Relaxed structures: Pm-3m LaB6(111) on P-3m1 La2O3(0001)

3 cells of LaB6(111) on 7 of La2O3(0001), with [11-2] along [5-4-10]; the film is strained by +2.2% and +2.2% in the plane and −1.4% along its normal. The learned potential PET-MAD placed the film on the substrate, for up to three pairs of terminations. DFT then relaxed up to 6 Å on each side of the interface, with the rest of the substrate held and the rest of the film rigid, and the same atoms of each slab alone.

The interface (90 B, 57 La and 63 O atoms), relaxed in r2SCAN+rVV10:
210
Lattice="-1.9621 10.1951 0 -7.8482 -6.7967 0 0 0 43.2" pbc="T T F"
O -7.849 -4.535 7.252
O -5.888 -1.136 7.252
O -1.963 -1.136 7.252
O -7.849 2.262 7.252
O -3.925 2.262 7.252
O -5.887 5.66 7.252
O -1.963 5.66 7.252
La -7.851 -2.271 7.88
La -3.927 -2.271 7.88
La -5.889 1.127 7.88
La -1.965 1.127 7.88
La -7.851 4.525 7.88
La -3.927 4.525 7.88
La -1.965 7.924 7.88
O -7.846 -6.79 9.415
O -5.883 -3.392 9.415
O -7.846 0.007 9.415
O -3.921 0.007 9.415
O -5.883 3.405 9.415
O -1.959 3.405 9.415
O -3.921 6.803 9.415
La -7.851 -4.533 10.909
La -5.889 -1.135 10.909
La -1.965 -1.135 10.909
La -7.851 2.263 10.909
La -3.927 2.263 10.909
La -5.889 5.662 10.909
La -1.965 5.662 10.909
O -7.846 -2.265 11.582
O -3.922 -2.265 11.582
O -5.884 1.134 11.582
O -1.96 1.134 11.582
O -7.846 4.532 11.582
O -3.922 4.532 11.582
O -1.96 7.93 11.582
O -7.848 -4.531 13.348
O -5.886 -1.133 13.348
O -1.962 -1.133 13.348
O -7.848 2.266 13.348
O -3.924 2.266 13.348
O -5.886 5.664 13.348
O -1.962 5.664 13.348
La -7.848 -2.266 14.006
La -3.924 -2.266 14.006
La -5.886 1.133 14.006
La -1.962 1.133 14.006
La -7.848 4.531 14.006
La -3.924 4.531 14.006
La -1.962 7.929 14.006
O -5.886 -3.398 15.497
O -7.848 0 15.497
O -3.924 0 15.497
O 0 0 15.497
O -5.886 3.398 15.497
O -1.962 3.398 15.497
O -3.924 6.797 15.497
La -7.848 -4.531 16.987
La -5.886 -1.133 16.987
La -1.962 -1.133 16.987
La -7.848 2.266 16.987
La -3.924 2.266 16.987
La -5.886 5.664 16.987
La -1.962 5.664 16.987
O -7.848 -2.266 17.645
O -3.924 -2.266 17.645
O -5.886 1.133 17.645
O -1.962 1.133 17.645
O -7.848 4.531 17.645
O -3.924 4.531 17.645
O -1.962 7.929 17.645
O -5.896 -1.156 19.372
O -7.84 2.266 19.401
O -1.904 5.711 19.361
O -7.883 -4.655 19.536
O -3.952 2.32 19.478
O -5.885 5.699 19.48
O -1.948 -1.142 19.591
La -7.83 -2.308 20.041
La -5.907 1.084 20.094
La -2.086 1.128 20.11
La -7.79 4.489 20.123
La -3.865 4.639 20.074
La -1.906 7.924 20.13
La -3.993 -2.227 20.207
O -4.242 0.04 21.403
O -6.062 -3.448 21.508
O -1.924 3.673 21.545
O -3.601 6.654 21.639
O -7.738 -0.206 21.726
O -5.765 3.564 21.779
O -9.343 3.104 21.922
O -1.979 1.081 22.661
La -7.829 -4.589 22.821
La -3.907 2.373 22.914
La -1.767 5.598 23.036
O -3.862 -2.284 23.079
La -1.814 -1.191 23.095
La -5.844 -1.086 23.155
La -5.805 5.628 23.201
La -7.85 2.344 23.695
O -5.57 1.162 23.869
O -7.947 4.814 23.941
O -3.711 4.526 23.976
O -2.029 7.727 23.999
O -7.781 -2.544 24.087
B -4.175 4.302 25.441
B -7.902 -1.865 25.471
B -7.401 -0.194 25.793
B -1.499 1.012 25.777
B -5.864 3.926 25.833
B -2.037 -0.533 25.906
B -0.413 -0.206 25.873
B -6.276 -1.3 25.999
B -5.428 5.465 25.965
La -6.42 -4.551 26.187
La -4.746 1.103 26.225
La -2.568 6.965 26.24
B -1.771 2.491 26.498
B -2.913 3.825 26.516
B -1.151 4.129 26.529
B -3.147 -1.548 26.616
B -7.678 1.271 26.583
B -8.806 2.676 26.602
B -7.023 2.967 26.591
B -5.671 6.953 26.64
B -4.893 -1.878 26.656
B -6.869 1.958 28.047
B -2.754 2.799 27.97
B -0.986 3.102 27.992
B -8.015 3.319 28.05
B -2.114 4.486 27.981
B -4.683 -2.884 28.095
B -4.082 -1.21 28.093
B -8.611 1.642 28.053
B -4.896 7.638 28.084
La -7.188 -1.109 28.549
La -1.311 0.056 28.59
La -5.235 4.613 28.564
B -7.515 -4.159 28.977
B -5.753 -3.81 29.003
B -4.354 0.178 29.003
B -5.541 1.506 28.992
B -3.789 1.876 28.97
B -8.283 4.698 28.991
B -2.384 5.837 28.982
B -3.568 7.179 29.007
B -1.822 7.527 29
B -7.31 -5.165 30.426
B -5.557 -4.814 30.438
B -6.743 -3.475 30.43
B -5.331 0.507 30.435
B -3.579 0.871 30.429
B -4.763 2.205 30.421
B -3.365 6.155 30.431
B -1.617 6.511 30.432
B -2.8 7.855 30.437
La -3.906 -2.216 30.91
La -7.83 2.316 30.91
La -1.943 3.448 30.91
B -7.009 -2.085 31.364
B -1.123 -0.952 31.364
B -8.13 -0.731 31.366
B -6.394 -0.435 31.367
B -2.244 0.402 31.366
B -0.508 0.698 31.367
B -5.047 3.579 31.364
B -6.168 4.933 31.366
B -4.432 5.229 31.367
B -7.956 -1.754 32.817
B -6.206 -1.422 32.816
B -2.07 -0.621 32.817
B -7.367 -0.073 32.816
B -1.481 1.06 32.816
B -5.994 3.91 32.817
B -4.244 4.242 32.816
B -5.405 5.591 32.816
B -2.282 9.906 32.816
La -6.52 -4.49 33.201
La -4.558 1.174 33.201
La -2.596 6.838 33.201
B -3.713 -3.212 33.766
B -4.866 -1.887 33.767
B -3.142 -1.55 33.769
B -7.637 1.319 33.766
B -1.751 2.452 33.766
B -8.79 2.644 33.767
B -7.066 2.982 33.769
B -2.904 3.777 33.767
B -1.18 4.114 33.769
B -4.672 -2.879 35.247
B -2.953 -2.546 35.247
B -8.596 1.652 35.247
B -6.877 1.985 35.247
B -2.71 2.785 35.247
B -0.991 3.118 35.247
B -4.1 -1.227 35.251
B -8.024 3.304 35.251
B -2.138 4.436 35.251
La -7.162 -1.084 35.536
La -1.276 0.048 35.536
La -5.2 4.58 35.536
B -6.349 -5.405 35.93
B -7.413 -4.177 35.933
B -5.814 -3.87 35.928
B -4.388 0.259 35.93
B -5.451 1.487 35.933
B -3.852 1.794 35.928
B -2.425 5.923 35.93
B -3.489 7.151 35.933
B -1.89 7.458 35.928

The strained slab of Pm-3m LaB6(111) alone (90 B and 15 La atoms), relaxed in r2SCAN+rVV10:
105
Lattice="-1.9621 10.1951 0 -7.8482 -6.7967 0 0 0 24" pbc="T T F"
B -7.821 -1.654 6.958
B -6.219 -1.343 6.976
B -1.935 -0.521 6.958
B -0.333 -0.21 6.976
B -7.29 -0.112 6.957
B -1.403 1.021 6.957
B -5.859 4.01 6.958
B -4.257 4.321 6.976
B -5.328 5.552 6.957
La -6.446 -4.44 7.373
La -4.484 1.224 7.373
La -2.522 6.888 7.373
B -4.804 -1.833 7.695
B -3.064 -1.507 7.674
B -7.567 1.361 7.674
B -1.681 2.494 7.674
B -8.729 2.698 7.695
B -6.988 3.024 7.674
B -2.842 3.83 7.695
B -1.102 4.157 7.674
B -5.605 7.025 7.674
B -4.608 -2.849 9.141
B -4.017 -1.16 9.141
B -8.532 1.683 9.141
B -6.784 2.019 9.14
B -2.646 2.815 9.141
B -0.898 3.151 9.14
B -7.941 3.371 9.141
B -2.055 4.503 9.141
B -4.822 7.683 9.14
La -7.11 -1.036 9.709
La -1.224 0.097 9.709
La -5.148 4.628 9.709
B -7.424 -4.105 10.09
B -5.666 -3.761 10.091
B -4.282 0.212 10.091
B -5.462 1.559 10.09
B -3.704 1.902 10.091
B -8.206 4.743 10.091
B -2.32 5.876 10.091
B -3.5 7.223 10.09
B -1.742 7.566 10.091
B -7.222 -5.122 11.531
B -6.652 -3.426 11.531
B -5.26 0.542 11.531
B -3.509 0.897 11.535
B -4.689 2.238 11.531
B -7.433 5.428 11.535
B -3.298 6.206 11.531
B -1.547 6.561 11.535
B -2.728 7.902 11.531
La -3.829 -2.173 12.012
La -7.753 2.358 12.012
La -1.866 3.491 12.012
B -6.932 -2.042 12.466
B -8.053 -0.688 12.468
B -6.317 -0.392 12.469
B -2.166 0.445 12.468
B -0.43 0.741 12.469
B -4.97 3.622 12.466
B -6.091 4.976 12.468
B -4.355 5.272 12.469
B -3.008 9.286 12.466
B -7.879 -1.711 13.919
B -6.129 -1.379 13.917
B -1.993 -0.578 13.919
B -7.29 -0.03 13.917
B -1.404 1.103 13.917
B -5.917 3.953 13.919
B -4.167 4.284 13.917
B -5.328 5.634 13.917
B -2.204 9.949 13.917
La -6.443 -4.447 14.303
La -4.481 1.217 14.303
La -2.519 6.88 14.303
B -4.789 -1.844 14.868
B -3.065 -1.507 14.871
B -7.56 1.362 14.868
B -1.674 2.495 14.868
B -8.713 2.687 14.868
B -6.989 3.024 14.871
B -2.827 3.82 14.868
B -1.103 4.157 14.871
B -5.598 7.026 14.868
B -4.595 -2.837 16.349
B -8.519 1.695 16.349
B -6.8 2.028 16.349
B -2.633 2.827 16.349
B -0.914 3.16 16.349
B -4.838 7.692 16.349
B -4.023 -1.185 16.353
B -7.947 3.346 16.353
B -2.061 4.479 16.353
La -7.085 -1.041 16.638
La -1.199 0.091 16.638
La -5.123 4.622 16.638
B -6.272 -5.362 17.032
B -7.336 -4.134 17.035
B -5.737 -3.827 17.03
B -4.31 0.302 17.032
B -5.374 1.53 17.035
B -3.775 1.837 17.03
B -2.348 5.966 17.032
B -3.412 7.194 17.035
B -1.812 7.501 17.03
